Relaxed structures from a DFT study of N on O's site next to a vacancy of O in Si2N2O (Cmc21)

They can include metastable forms, forms that only their symmetry keeps from distorting, and reference structures, such as a clean host or a free molecule. Many lattices were held, and may come from another functional. Learned potentials proposed many of the starting structures, and made any amorphous part.

A supercell with the defect (33 N, 14 O and 32 Si atoms, charge +1), relaxed in r2SCAN:
79
Lattice="8.8847 5.501 0 4.4423 -8.2515 4.8559 4.4423 2.7505 -9.7118" pbc="T T T"
Si 7.352 -0.828 -7.288
Si 5.998 1.902 -7.286
Si 11.782 1.934 -7.288
Si 10.434 4.663 -7.291
O 4.439 1.57 -7.003
O 8.87 4.328 -6.969
N 6.956 0.683 -6.529
N 10.841 0.687 -6.525
N 6.351 3.427 -6.534
N 11.378 3.435 -6.533
N 15.29 3.433 -6.547
N 10.807 6.18 -6.542
Si 5.987 -1.968 -4.908
Si 11.789 -1.965 -4.893
Si 16.214 0.816 -4.864
Si 7.307 0.851 -4.865
Si 10.455 0.85 -4.867
Si 5.995 3.583 -4.859
Si 11.74 3.59 -4.871
Si 10.454 6.322 -4.869
O 8.891 -4.333 -4.581
O 13.32 -1.542 -4.587
O 8.881 1.099 -4.58
O 13.321 3.894 -4.6
N 11.41 -3.45 -4.107
N 6.389 -3.442 -4.113
N 6.878 -0.683 -4.11
N 10.867 -0.69 -4.111
N 15.84 -0.69 -4.101
N 6.378 2.078 -4.099
N 11.372 2.082 -4.1
N 10.822 4.822 -4.102
Si 6.027 -3.624 -2.45
Si 6.762 -0.721 -2.46
Si 11.003 -0.724 -2.462
Si 11.759 -3.637 -2.436
Si 16.205 -0.85 -2.43
Si 5.977 1.989 -2.43
Si 11.775 1.998 -2.436
Si 10.44 4.68 -2.43
O 4.424 1.583 -2.2
O 13.336 1.616 -2.204
O 8.878 4.324 -2.186
N 6.95 -4.829 -1.675
N 11.379 -2.106 -1.65
N 1.918 0.688 -1.676
N 6.86 0.703 -1.659
N 10.917 0.703 -1.661
N 6.354 3.462 -1.665
N 11.4 3.468 -1.67
N 6.398 -2.105 -1.644
Si 7.301 -4.681 0.004
Si 2.889 -1.921 0.012
Si 1.567 0.814 0.001
Si 7.362 0.871 0.048
Si 10.426 0.875 0.048
Si 6.006 3.574 0.02
Si 6.015 -1.917 0.063
Si 11.758 -1.93 0.056
O 13.327 -1.592 0.231
O 4.456 -1.524 0.215
N 8.893 1.325 0.246
O 8.87 -4.332 0.257
N 6.934 -6.191 0.744
N 6.267 2.042 0.743
N 11.52 2.049 0.745
N 6.36 -3.446 0.762
N 11.378 -3.445 0.759
N 1.936 -0.693 0.759
N 6.956 -0.686 0.76
N 10.84 -0.682 0.751
Si 7.292 -6.342 2.413
Si 6.021 -3.577 2.444
Si 11.755 -3.576 2.437
Si 10.462 -0.827 2.412
O 8.9 -1.16 2.714
O 4.467 -3.907 2.768
N 6.958 -4.826 3.169
N 11.406 -2.059 3.176

A supercell with the defect (33 N, 14 O and 32 Si atoms, charge +1), relaxed in HSE06:
79
Lattice="8.8847 5.501 0 4.4423 -8.2515 4.8559 4.4423 2.7505 -9.7118" pbc="T T T"
Si 7.347 -0.825 -7.287
Si 6.002 1.906 -7.284
Si 11.778 1.936 -7.288
Si 10.439 4.666 -7.29
O 4.44 1.591 -7.015
O 8.873 4.344 -6.985
N 6.944 0.681 -6.523
N 10.85 0.685 -6.52
N 6.365 3.425 -6.528
N 11.369 3.432 -6.529
N 15.297 3.431 -6.543
N 10.82 6.178 -6.537
Si 5.988 -1.97 -4.907
Si 11.787 -1.966 -4.892
Si 7.304 0.847 -4.862
Si 10.456 0.847 -4.865
Si 16.213 0.816 -4.863
Si 5.998 3.582 -4.857
Si 11.738 3.587 -4.869
Si 10.459 6.321 -4.868
O 8.892 -4.35 -4.592
O 13.321 -1.561 -4.596
O 8.88 1.074 -4.585
O 13.32 3.872 -4.607
N 6.403 -3.436 -4.109
N 11.399 -3.445 -4.102
N 6.861 -0.679 -4.104
N 10.881 -0.686 -4.105
N 15.828 -0.684 -4.096
N 6.39 2.081 -4.094
N 11.357 2.086 -4.095
N 10.835 4.826 -4.097
Si 6.746 -0.721 -2.457
Si 11.018 -0.723 -2.459
Si 6.029 -3.62 -2.45
Si 11.76 -3.634 -2.435
Si 16.203 -0.845 -2.429
Si 5.978 1.993 -2.429
Si 11.772 2.001 -2.436
Si 10.442 4.683 -2.428
O 4.423 1.604 -2.212
O 13.336 1.633 -2.222
O 8.878 4.344 -2.197
N 6.94 -4.83 -1.67
N 1.93 0.685 -1.671
N 6.841 0.699 -1.655
N 10.935 0.699 -1.657
N 6.365 3.46 -1.66
N 11.388 3.465 -1.665
N 6.403 -2.106 -1.641
N 11.377 -2.107 -1.647
Si 7.301 -4.681 0.006
Si 2.884 -1.923 0.013
Si 1.571 0.813 0.003
Si 7.356 0.866 0.047
Si 10.43 0.869 0.047
Si 6.01 3.573 0.021
Si 6.013 -1.92 0.064
Si 11.761 -1.932 0.057
O 8.871 -4.349 0.247
O 13.33 -1.611 0.224
O 4.453 -1.545 0.206
N 8.893 1.292 0.227
N 6.924 -6.186 0.748
N 6.283 2.048 0.748
N 6.372 -3.442 0.767
N 11.368 -3.441 0.764
N 1.948 -0.688 0.764
N 6.939 -0.682 0.765
N 10.856 -0.679 0.755
N 11.503 2.055 0.75
Si 7.288 -6.338 2.414
Si 6.021 -3.574 2.444
Si 11.753 -3.572 2.438
Si 10.463 -0.824 2.411
O 8.899 -1.146 2.698
O 4.464 -3.888 2.752
N 6.944 -4.828 3.174
N 11.395 -2.061 3.18

A supercell with the defect (33 N, 14 O and 32 Si atoms, charge +1), relaxed in PBEsol:
79
Lattice="8.8847 5.501 0 4.4423 -8.2515 4.8559 4.4423 2.7505 -9.7118" pbc="T T T"
Si 7.363 -0.834 -7.292
Si 5.992 1.893 -7.29
Si 11.791 1.93 -7.291
Si 10.425 4.657 -7.294
O 4.439 1.528 -6.981
O 8.866 4.296 -6.943
N 15.276 3.437 -6.558
N 10.787 6.182 -6.553
N 6.975 0.685 -6.54
N 10.827 0.69 -6.539
N 6.33 3.427 -6.542
N 11.393 3.438 -6.542
Si 5.983 -1.961 -4.912
Si 11.795 -1.959 -4.895
Si 16.22 0.821 -4.867
Si 7.313 0.857 -4.87
Si 10.451 0.857 -4.874
Si 5.988 3.587 -4.861
Si 11.745 3.596 -4.873
Si 10.446 6.327 -4.873
O 8.891 -4.298 -4.555
O 13.318 -1.503 -4.557
O 8.882 1.141 -4.562
O 13.322 3.932 -4.577
N 11.427 -3.454 -4.116
N 6.37 -3.446 -4.123
N 6.904 -0.688 -4.122
N 10.84 -0.695 -4.126
N 15.857 -0.695 -4.111
N 6.36 2.072 -4.107
N 11.392 2.078 -4.11
N 10.801 4.819 -4.11
Si 6.021 -3.633 -2.453
Si 6.774 -0.723 -2.466
Si 10.988 -0.724 -2.469
Si 11.759 -3.643 -2.438
Si 16.211 -0.858 -2.433
Si 5.975 1.979 -2.43
Si 11.777 1.991 -2.438
Si 10.433 4.673 -2.431
O 4.429 1.531 -2.179
O 13.333 1.572 -2.181
O 8.876 4.282 -2.163
N 6.97 -4.829 -1.684
N 11.378 -2.11 -1.655
N 1.896 0.692 -1.684
N 6.898 0.71 -1.665
N 10.879 0.711 -1.668
N 6.329 3.467 -1.672
N 11.421 3.474 -1.678
N 6.389 -2.11 -1.649
Si 7.306 -4.677 0.001
Si 2.898 -1.915 0.01
Si 1.561 0.819 0
Si 5.998 3.578 0.02
Si 6.014 -1.91 0.061
Si 11.757 -1.924 0.053
Si 7.374 0.883 0.052
Si 10.416 0.888 0.052
O 13.323 -1.552 0.246
O 4.46 -1.48 0.234
O 8.869 -4.296 0.281
N 8.894 1.387 0.292
N 6.953 -6.197 0.734
N 1.919 -0.698 0.749
N 6.986 -0.689 0.747
N 10.812 -0.683 0.738
N 6.238 2.033 0.73
N 11.551 2.042 0.732
N 6.34 -3.451 0.752
N 11.395 -3.45 0.751
Si 7.301 -6.352 2.41
Si 6.019 -3.584 2.44
Si 11.758 -3.583 2.435
Si 10.457 -0.832 2.409
O 8.903 -1.194 2.744
O 4.471 -3.943 2.795
N 6.985 -4.824 3.156
N 11.427 -2.055 3.165

A supercell with the defect (33 N, 14 O and 32 Si atoms, charge +1), relaxed in RPBE:
79
Lattice="8.8847 5.501 0 4.4423 -8.2515 4.8559 4.4423 2.7505 -9.7118" pbc="T T T"
Si 7.37 -0.845 -7.294
Si 5.987 1.881 -7.291
Si 11.797 1.92 -7.29
Si 10.416 4.647 -7.296
O 4.44 1.476 -6.967
O 8.86 4.253 -6.929
N 6.303 3.428 -6.55
N 15.255 3.44 -6.565
N 10.762 6.185 -6.561
N 7.002 0.688 -6.547
N 10.802 0.692 -6.547
N 11.413 3.442 -6.549
Si 5.982 -1.951 -4.911
Si 11.797 -1.951 -4.894
Si 16.224 0.827 -4.867
Si 7.323 0.867 -4.87
Si 10.446 0.868 -4.875
Si 5.981 3.594 -4.861
Si 11.754 3.607 -4.873
Si 10.435 6.336 -4.875
O 13.327 3.987 -4.567
O 8.889 -4.254 -4.538
O 13.313 -1.46 -4.54
O 8.885 1.207 -4.546
N 11.446 -3.459 -4.123
N 6.948 -0.696 -4.128
N 10.801 -0.703 -4.133
N 15.878 -0.702 -4.119
N 15.229 2.05 -4.13
N 6.334 2.065 -4.115
N 11.424 2.072 -4.119
N 10.774 4.813 -4.119
Si 6.02 -3.642 -2.452
Si 6.806 -0.725 -2.468
Si 10.957 -0.726 -2.473
Si 11.757 -3.652 -2.438
Si 16.217 -0.87 -2.434
Si 5.971 1.966 -2.429
Si 11.784 1.98 -2.437
Si 10.425 4.662 -2.432
O 4.431 1.478 -2.164
O 13.335 1.53 -2.156
O 8.875 4.231 -2.149
N 6.996 -4.828 -1.692
N 6.391 -2.108 -1.655
N 11.375 -2.109 -1.661
N 1.869 0.695 -1.692
N 6.939 0.715 -1.675
N 10.842 0.716 -1.678
N 6.301 3.47 -1.68
N 11.445 3.477 -1.687
Si 7.312 -4.671 0.001
Si 2.909 -1.909 0.008
Si 1.554 0.824 -0.001
Si 5.988 3.584 0.02
Si 6.017 -1.902 0.061
Si 11.753 -1.914 0.052
Si 7.388 0.895 0.056
Si 10.402 0.901 0.055
O 4.466 -1.437 0.245
O 8.868 -4.248 0.295
O 13.315 -1.502 0.254
N 8.894 1.445 0.318
N 6.975 -6.203 0.727
N 6.318 -3.456 0.744
N 11.417 -3.455 0.743
N 1.899 -0.705 0.742
N 7.021 -0.694 0.739
N 10.776 -0.688 0.73
N 6.213 2.025 0.721
N 11.576 2.035 0.723
Si 7.307 -6.365 2.41
Si 6.014 -3.596 2.439
Si 11.762 -3.594 2.434
Si 10.45 -0.841 2.411
O 4.472 -3.994 2.808
O 8.902 -1.24 2.765
N 7.011 -4.822 3.148
N 11.452 -2.053 3.156
